Relaxed point defects in B6SiLi (Cmce)

Each is one defect in a periodic cell, named by the atoms that it adds and removes. Nearby atoms may have rearranged, and its site needn't be the most stable one. Unless it was free, the lattice is the bulk crystal's, which may come from another functional.

One interstitial H atom (B72HLi12Si12, charge +1), loosely relaxed in r2SCAN+rVV10:
97
Lattice="6.094 0 -8.4072 -3.047 -5.4856 -8.4072 -3.047 5.4856 -8.4072" pbc="T T T"
B -1.621 0.875 -20.755
B 1.607 0.871 -20.766
Si -0.001 1.822 -20.006
Li 0.022 -1.908 -19.689
B -2.08 -0.427 -19.633
B -0.964 -0.421 -18.226
B 0.966 -0.435 -18.211
B 0.001 1.111 -18.091
B -0.002 -1.669 -17.303
B -1.433 0.891 -17.09
B 1.428 0.868 -17.084
B 1.427 -0.882 -16.554
B -4.791 -0.817 -16.592
B -1.416 -0.837 -16.576
B 1.577 4.63 -16.56
B 3.046 -3.811 -16.347
B 0.003 1.675 -16.347
Si 3.048 -1.819 -15.799
Si -0.011 3.662 -15.8
Si -2.818 -1.91 -15.687
B -0.009 -1.109 -15.553
Li 0.086 -3.601 -15.472
Li -2.997 1.934 -15.475
Li 2.973 1.888 -15.474
B 2.995 4.383 -15.548
B 2.065 -5.045 -15.431
B -5.126 0.431 -15.421
B -0.964 0.45 -15.43
B 0.964 0.429 -15.427
B 0.96 -5.053 -13.997
Li 3.026 -3.568 -13.953
B -4.019 0.431 -14.016
B -2.08 0.444 -14.002
B 2.067 0.43 -14.009
B 4.004 0.437 -14.003
Li 0.019 1.913 -13.952
B -3.046 -1.095 -13.857
B 3.043 -1.106 -13.883
B -0.004 4.374 -13.876
Si -0.008 -1.823 -13.63
Si 3.034 3.661 -13.64
B -0.008 -3.817 -13.086
B -3.055 1.674 -13.09
B 3.034 1.671 -13.09
B -4.485 -0.879 -12.886
B -1.614 -0.867 -12.872
B 1.61 -0.874 -12.888
B 4.471 -0.871 -12.879
B 1.427 4.613 -12.879
B 1.603 0.87 -12.355
B -1.439 -4.617 -12.349
B -1.622 0.879 -12.347
B 4.466 0.876 -12.347
B -3.049 -1.67 -12.137
B 3.04 -1.672 -12.149
B -0.003 3.812 -12.14
Si -3.05 -3.66 -11.591
Si -0.004 1.817 -11.597
B -0.009 -4.379 -11.352
B -3.057 1.11 -11.354
B 3.032 1.11 -11.355
Li -0.012 -1.9 -11.274
Li -3.078 3.576 -11.283
B -4.017 -0.433 -11.23
B -2.081 -0.426 -11.218
B 2.07 -0.437 -11.233
B 3.997 -0.429 -11.226
B -0.973 5.041 -11.222
Li -3.064 -1.899 -9.754
Li 2.991 -1.909 -9.76
B -0.976 -0.421 -9.803
B 0.961 -0.444 -9.802
B 5.087 -0.417 -9.815
Li 0.241 3.528 -9.783
B -2.124 5.065 -9.832
B -3.067 -4.369 -9.686
B 0.009 1.106 -9.679
Si -0.008 -3.661 -9.435
Si -3.056 1.826 -9.429
Si 3.038 1.824 -9.434
B -0.013 -1.671 -8.885
B -3.117 3.823 -8.907
B -1.622 -4.604 -8.692
B -1.426 0.895 -8.674
B 1.443 0.851 -8.676
B 4.652 0.886 -8.679
H -1.045 3.64 -8.161
B -1.439 -0.863 -8.148
B 1.423 -0.892 -8.145
B 0.039 1.633 -7.923
B -0.01 -1.113 -7.143
B -0.974 0.433 -7.023
B 0.984 0.407 -7.015
B 2.076 0.426 -5.599
Li -0.055 1.77 -5.502
Si -0.01 -1.818 -5.226
B 1.611 -0.879 -4.471

One interstitial H atom (B192HLi32Si32, charge -1), relaxed in r2SCAN+rVV10:
257
Lattice="0 10.9712 8.4072 0 10.9712 -8.4072 -12.188 0 8.4072" pbc="T T T"
B -0.041 9.898 -7.143
B -0.983 11.43 -7.026
B -2.071 11.409 -5.592
B -3.03 9.871 -5.465
B -0.02 7.145 -4.667
B -3.045 12.646 -4.672
B -4.47 10.102 -4.469
B -1.586 10.1 -4.467
B -4.477 11.846 -3.938
B -1.614 11.848 -3.936
B -3.036 9.308 -3.732
B 0 14.794 -3.729
Si -3.046 7.31 -3.193
B -0.011 6.587 -2.941
Li -0.029 9.081 -2.92
B -3.048 12.083 -2.937
Li -3.045 14.552 -2.857
B -0.001 17.57 -2.93
B -0.978 5.042 -2.81
B -4.016 10.544 -2.811
B -2.075 10.545 -2.813
B -0.97 16.03 -2.81
B -2.08 5.054 -1.391
Li -3.053 9.07 -1.35
B -7.066 10.545 -1.39
B -5.126 10.543 -1.393
B -0.971 10.543 -1.395
B -4.017 16.028 -1.392
B -2.076 16.028 -1.39
Li -0.009 3.573 -1.347
B -3.049 6.597 -1.267
B -6.094 12.083 -1.268
B -0.001 12.082 -1.267
Li -6.101 14.55 -1.346
Li -0.001 14.553 -1.342
Si -6.096 7.31 -1.01
Si -0.003 7.313 -1.021
Si -3.047 12.795 -1.013
Si -0.003 18.283 -0.997
B -3.051 3.823 -0.47
B -6.106 9.307 -0.471
B -0.002 9.304 -0.478
B -3.047 14.791 -0.471
B -0.011 20.285 -0.466
B -4.48 6.365 -0.265
B -1.617 6.362 -0.266
B -10.762 11.849 -0.269
B -7.527 11.849 -0.267
B -4.665 11.845 -0.266
B -1.432 11.846 -0.266
B -4.475 17.335 -0.264
B -1.612 17.331 -0.261
B -4.478 4.621 0.267
B -1.617 4.621 0.267
B -10.772 10.11 0.265
B -7.553 10.1 0.264
B -4.67 10.101 0.265
B -1.432 10.103 0.263
B -4.477 15.592 0.266
B -1.613 15.589 0.268
B -0.001 1.686 0.462
B -3.048 7.161 0.472
B -6.095 12.646 0.468
B -0.001 12.642 0.472
B -3.04 18.132 0.473
Si 0.001 3.675 1.01
Si -3.051 9.155 1.011
Si -6.095 14.641 1.013
Si -3.043 20.129 1.014
Si -9.192 9.125 1.058
Li -3.03 1.908 1.345
B -3.047 4.386 1.269
Li -6.133 7.405 1.348
B -6.109 9.871 1.262
B -0.001 9.866 1.265
Li -9.14 12.875 1.348
Li -3.046 12.884 1.343
B -9.141 15.357 1.267
B -3.047 15.354 1.266
B -8.174 5.921 1.399
B -4.02 5.926 1.394
B -2.078 5.926 1.393
B -11.221 11.411 1.391
B -7.068 11.409 1.389
B -5.13 11.407 1.39
B -0.971 11.406 1.392
B -4.012 16.897 1.394
B -2.073 16.891 1.395
H -10.667 8.312 2.114
B -4.01 0.436 2.812
B -7.067 5.92 2.808
B -5.128 5.924 2.81
B -0.97 5.926 2.812
Li -9.343 7.457 2.824
B -10.107 11.411 2.812
B -8.156 11.429 2.823
B -4.021 11.407 2.808
B -2.078 11.408 2.809
B -7.063 16.898 2.81
B -5.121 16.896 2.811
B -0.966 16.893 2.805
Li -6.088 1.912 2.861
B -6.093 4.383 2.938
B 0.001 4.386 2.938
Li -3.055 7.4 2.859
B -9.098 9.898 2.94
B -3.047 9.869 2.935
Li -12.182 12.873 2.857
Li -6.104 12.878 2.859
Li 0.001 12.884 2.858
B -0.006 15.339 2.942
B -6.093 15.358 2.936
Li -3.001 18.376 2.856
Si -12.133 9.122 3.143
Si -3.047 3.669 3.191
Si -6.097 9.158 3.19
Si 0 9.155 3.193
Si -9.141 14.647 3.194
Si -3.05 14.638 3.19
Si -6.089 20.126 3.192
B -6.1 7.161 3.73
B 0 7.162 3.734
B -3.05 12.643 3.727
B -9.138 12.656 3.741
B -6.092 18.132 3.732
B -10.762 4.604 3.94
B -7.527 4.619 3.936
B -4.663 4.62 3.939
B -1.43 4.621 3.939
B -10.556 10.111 3.94
B -7.693 10.125 3.947
B -4.478 10.101 3.935
B -1.617 10.105 3.937
B -10.757 15.595 3.94
B -7.524 15.594 3.937
B -4.662 15.592 3.937
B -1.436 15.579 3.94
B -10.766 6.353 4.466
B -7.531 6.361 4.464
B -4.667 6.363 4.468
B -1.431 6.363 4.471
B -10.567 11.849 4.473
B -4.481 11.846 4.466
B -1.619 11.846 4.466
B -7.705 11.863 4.482
B -10.757 17.336 4.473
B -7.525 17.334 4.47
B -4.662 17.335 4.469
B -1.438 17.316 4.474
B -6.095 3.82 4.676
B -9.131 9.314 4.671
B -3.048 9.306 4.675
B -6.092 14.795 4.676
B -0.008 14.782 4.681
Si -6.095 1.824 5.216
Si -9.139 7.312 5.2
Si -3.049 7.311 5.219
Si -12.185 12.797 5.216
Si -6.089 12.803 5.221
Si -0.001 12.791 5.214
Si -9.139 18.284 5.225
B -9.142 1.11 5.47
Li -9.146 3.584 5.546
B -6.098 6.595 5.468
Li -6.102 9.069 5.544
B -9.136 12.089 5.474
B -3.05 12.083 5.466
Li -3.045 14.559 5.545
B -6.094 17.568 5.471
B -11.22 5.052 5.597
B -7.066 5.058 5.594
B -5.125 5.057 5.597
B -10.107 10.547 5.595
B -8.166 10.547 5.601
B -4.019 10.543 5.594
B -2.079 10.544 5.594
Li -9.139 14.545 5.551
B -11.218 16.029 5.599
B -7.063 16.027 5.595
B -5.124 16.03 5.596
Li -6.093 20.041 5.554
B -8.171 21.514 5.599
B -10.112 5.058 7.013
B -8.172 5.058 7.013
B -11.219 10.541 7.01
B -7.062 10.544 7.017
B -5.123 10.542 7.016
B -0.975 10.548 7.011
B -10.11 16.024 7.015
B -8.165 16.013 7.014
B -4.018 16.031 7.016
B -9.142 6.599 7.133
B -3.045 6.595 7.142
Li -9.151 9.062 7.051
Li -3.046 9.069 7.067
B -6.092 12.083 7.144
B -0.005 12.089 7.136
Li -6.102 14.557 7.066
B -9.132 17.559 7.144
Li -9.12 20.051 7.121
Si -9.143 1.826 7.395
Si -6.093 7.311 7.393
Si -9.141 12.791 7.397
Si -3.053 12.803 7.39
B -9.143 3.822 7.934
B -6.094 9.305 7.936
B -9.135 14.782 7.931
B -10.573 6.365 8.138
B -7.711 6.363 8.139
B -10.758 11.844 8.142
B -7.523 11.847 8.145
B -4.661 11.845 8.144
B -1.436 11.864 8.13
B -10.564 17.325 8.145
B -7.705 17.316 8.138
B -10.572 4.624 8.672
B -7.711 4.62 8.672
B -10.759 10.101 8.67
B -7.524 10.105 8.674
B -4.662 10.101 8.675
B -1.447 10.126 8.664
B -10.566 15.576 8.672
B -7.705 15.579 8.672
B -9.14 7.162 8.876
B -6.089 12.644 8.883
B -9.122 18.117 8.872
Si -9.141 9.155 9.417
Si -12.186 14.635 9.422
Si -6.09 14.638 9.421
Li -12.184 7.399 9.746
B -6.093 9.869 9.676
B -9.135 15.34 9.67
B -10.111 5.928 9.799
B -8.17 5.926 9.798
Li -6.081 7.401 9.752
B -11.218 11.405 9.799
B -7.061 11.408 9.803
B -5.119 11.406 9.802
Li -9.137 12.885 9.753
B -10.106 16.865 9.801
Li -11.981 18.431 9.788
B -11.218 5.927 11.22
B -10.11 11.406 11.218
B -8.169 11.406 11.22
B -11.222 16.864 11.218
Li -9.14 7.398 11.272
B -9.139 9.867 11.346
Si -9.143 14.635 11.596
B -9.139 12.642 12.138
B -10.57 10.102 12.348
B -7.708 10.102 12.348
B -10.572 11.844 12.875
B -7.71 11.845 12.877
B -9.14 9.304 13.089
Li -12.185 9.063 13.967
B -10.111 10.542 14.007
B -11.222 10.546 15.423

One interstitial H atom (B192HLi32Si32, atomic moments summing to 0.6 μB), loosely relaxed in r2SCAN+rVV10:
257
Lattice="0 10.9712 8.4072 0 10.9712 -8.4072 -12.188 0 8.4072" pbc="T T T"
B -0.036 9.903 -7.16
B -0.986 11.429 -7.025
B -2.075 11.412 -5.603
B -0.013 7.141 -4.671
B -3.045 12.643 -4.677
B -4.47 10.099 -4.472
B -1.606 10.11 -4.479
B -4.474 11.84 -3.941
B -1.61 11.845 -3.943
B -3.035 9.301 -3.738
B -0.001 14.795 -3.731
Si -3.046 7.308 -3.193
B -0.009 6.589 -2.937
Li -0.01 9.067 -2.879
B -3.045 12.078 -2.938
Li -3.047 14.554 -2.86
B -0.001 17.57 -2.935
B -0.976 5.048 -2.809
B -4.015 10.537 -2.813
B -2.069 10.538 -2.815
B -0.971 16.031 -2.81
B -2.079 5.056 -1.394
B -7.074 10.538 -1.389
B -5.128 10.536 -1.393
B -0.967 10.541 -1.396
B -4.018 16.027 -1.394
B -2.078 16.027 -1.395
Li -0.011 3.578 -1.345
B -3.049 6.597 -1.266
Li -3.052 9.064 -1.345
B -6.099 12.077 -1.266
B -0.001 12.082 -1.267
Li -6.102 14.552 -1.345
Li -0.009 14.554 -1.343
Si -6.097 7.309 -1.012
Si -0.001 7.31 -1.016
Si -3.052 12.792 -1.013
Si -0.004 18.279 -1.001
B -3.05 3.823 -0.474
B -6.108 9.301 -0.467
B 0 9.305 -0.476
B -3.049 14.791 -0.474
B -0.009 20.286 -0.475
B -4.48 6.362 -0.263
B -1.617 6.361 -0.266
B -7.532 11.845 -0.261
B -4.669 11.84 -0.265
B -1.433 11.843 -0.267
B -10.762 11.852 -0.271
B -4.478 17.332 -0.266
B -1.617 17.33 -0.264
B -4.479 4.62 0.266
B -1.617 4.62 0.264
B -10.77 10.121 0.252
B -7.536 10.11 0.275
B -4.671 10.099 0.266
B -1.433 10.103 0.262
B -4.479 15.591 0.264
B -1.617 15.589 0.264
B -0.004 1.684 0.466
B -3.048 7.159 0.474
B -6.095 12.644 0.472
B -0.002 12.641 0.472
B -3.045 18.129 0.471
Si -0.001 3.674 1.011
Si -9.199 9.129 1.049
Si -3.05 9.154 1.01
Si -6.094 14.641 1.009
Si -0.002 14.634 1.011
Si -3.046 20.125 1.01
Li -3.045 1.917 1.34
B -3.047 4.384 1.266
Li -6.101 7.398 1.347
B -6.103 9.867 1.271
B -0.001 9.867 1.264
Li -9.136 12.889 1.346
Li -3.041 12.884 1.343
B -9.142 15.357 1.266
B -3.048 15.354 1.264
B -8.171 5.918 1.396
B -4.019 5.922 1.395
B -2.078 5.924 1.393
B -11.221 11.41 1.391
B -7.065 11.413 1.399
B -5.128 11.406 1.393
B -0.972 11.406 1.392
B -4.017 16.894 1.393
B -2.076 16.892 1.392
H -10.674 8.473 2.114
B -4.012 0.435 2.808
B -7.065 5.921 2.809
B -5.124 5.923 2.81
B -0.969 5.925 2.81
B -10.107 11.411 2.811
B -8.154 11.428 2.821
B -4.019 11.407 2.808
B -2.078 11.406 2.807
B -7.063 16.895 2.809
B -5.122 16.893 2.808
B -0.97 16.889 2.806
Li -6.094 1.912 2.859
B -6.092 4.382 2.938
Li -9.263 7.401 2.852
Li -3.049 7.397 2.859
B -3.048 9.868 2.935
Li -12.187 12.888 2.856
Li -6.09 12.886 2.862
Li -0.002 12.879 2.857
B -0.003 15.343 2.94
B -6.094 15.354 2.936
Li -3.034 18.367 2.855
B -3.036 20.838 2.931
B -9.105 9.903 2.954
Si -3.047 3.67 3.194
Si -12.125 9.128 3.152
Si -6.095 9.154 3.192
Si 0 9.156 3.191
Si -9.14 14.646 3.192
Si -3.051 14.637 3.188
Si -6.091 20.125 3.193
B -6.096 7.158 3.731
B 0 7.161 3.731
B -3.049 12.643 3.726
B -9.136 12.656 3.736
B -6.092 18.13 3.728
B -10.76 4.607 3.941
B -7.525 4.618 3.938
B -4.663 4.619 3.94
B -1.43 4.621 3.938
B -7.694 10.123 3.949
B -4.478 10.103 3.937
B -1.618 10.104 3.937
B -10.757 15.594 3.939
B -7.524 15.592 3.938
B -4.663 15.59 3.938
B -1.434 15.582 3.938
B -10.558 10.123 3.951
B -10.764 6.353 4.468
B -7.526 6.36 4.466
B -4.665 6.36 4.469
B -1.431 6.363 4.469
B -4.481 11.846 4.465
B -1.619 11.846 4.465
B -10.567 11.854 4.473
B -7.705 11.862 4.48
B -10.758 17.334 4.47
B -7.525 17.333 4.467
B -4.663 17.332 4.466
B -1.437 17.32 4.47
B -6.095 3.82 4.677
B -9.134 9.316 4.678
B -3.049 9.307 4.676
B -6.094 14.795 4.677
B -0.005 14.786 4.68
Si -6.091 1.82 5.215
Si -9.139 7.308 5.203
Si -3.049 7.309 5.214
Si -12.186 12.799 5.214
Si -6.088 12.803 5.221
Si -0.003 12.794 5.209
Si -9.142 18.281 5.218
B -9.142 1.111 5.47
Li -9.14 3.585 5.546
B -6.096 6.595 5.47
Li -6.093 9.067 5.549
Li -0.003 9.067 5.548
B -9.137 12.092 5.475
B -3.051 12.084 5.466
Li -9.138 14.552 5.548
Li -3.049 14.557 5.545
B -6.095 17.569 5.468
Li -6.097 20.036 5.548
B -11.221 5.053 5.598
B -7.066 5.057 5.597
B -5.126 5.056 5.598
B -8.168 10.549 5.604
B -4.02 10.544 5.595
B -2.082 10.544 5.594
B -10.107 10.554 5.603
B -11.219 16.029 5.598
B -7.064 16.029 5.596
B -5.125 16.03 5.596
B -8.177 21.512 5.599
B -10.112 5.058 7.013
B -8.172 5.058 7.012
B -11.217 10.543 7.012
B -7.062 10.544 7.017
B -5.124 10.543 7.013
B -0.976 10.549 7.006
B -10.111 16.025 7.013
B -8.168 16.02 7.011
B -4.019 16.03 7.014
B -9.143 6.598 7.137
B -3.048 6.595 7.14
Li -9.147 9.066 7.061
Li -3.057 9.066 7.06
B -6.093 12.083 7.144
B -0.006 12.091 7.135
Li -6.1 14.555 7.066
B -9.136 17.561 7.141
Li -9.144 20.038 7.081
Si -9.144 1.828 7.395
Si -6.095 7.309 7.395
Si -9.141 12.795 7.401
Si -3.055 12.803 7.389
B -9.142 3.824 7.934
B -6.094 9.306 7.934
B -9.139 14.786 7.931
B -10.573 6.363 8.14
B -7.711 6.362 8.14
B -10.758 11.846 8.142
B -7.524 11.846 8.146
B -4.661 11.845 8.143
B -1.438 11.861 8.13
B -10.567 17.325 8.143
B -7.706 17.32 8.14
B -10.573 4.623 8.672
B -7.711 4.621 8.671
B -10.757 10.104 8.671
B -7.524 10.105 8.673
B -4.663 10.103 8.671
B -1.448 10.123 8.661
B -10.57 15.579 8.669
B -7.707 15.582 8.67
B -9.141 7.161 8.878
B -6.091 12.643 8.883
B -9.129 18.114 8.874
Si -9.141 9.156 9.419
Si -6.09 14.637 9.422
Li -12.181 7.399 9.749
Li -6.086 7.398 9.749
B -6.093 9.868 9.674
B -9.138 15.344 9.67
B -10.112 5.926 9.8
B -8.172 5.925 9.799
B -11.219 11.406 9.799
B -7.062 11.407 9.804
B -5.122 11.406 9.801
Li -9.133 12.881 9.752
B -10.108 16.871 9.799
Li -12.061 18.373 9.757
B -11.217 5.925 11.217
B -10.109 11.407 11.216
B -8.168 11.405 11.218
B -11.222 16.87 11.219
B -12.186 4.386 11.344
Li -9.142 7.397 11.268
B -9.139 9.867 11.345
Si -9.14 14.635 11.6
B -9.138 12.641 12.137
B -10.572 10.104 12.345
B -7.709 10.102 12.349
B -10.572 11.847 12.873
B -7.71 11.843 12.877
B -9.144 9.305 13.086
B -10.114 10.543 14.004
B -11.224 10.552 15.414
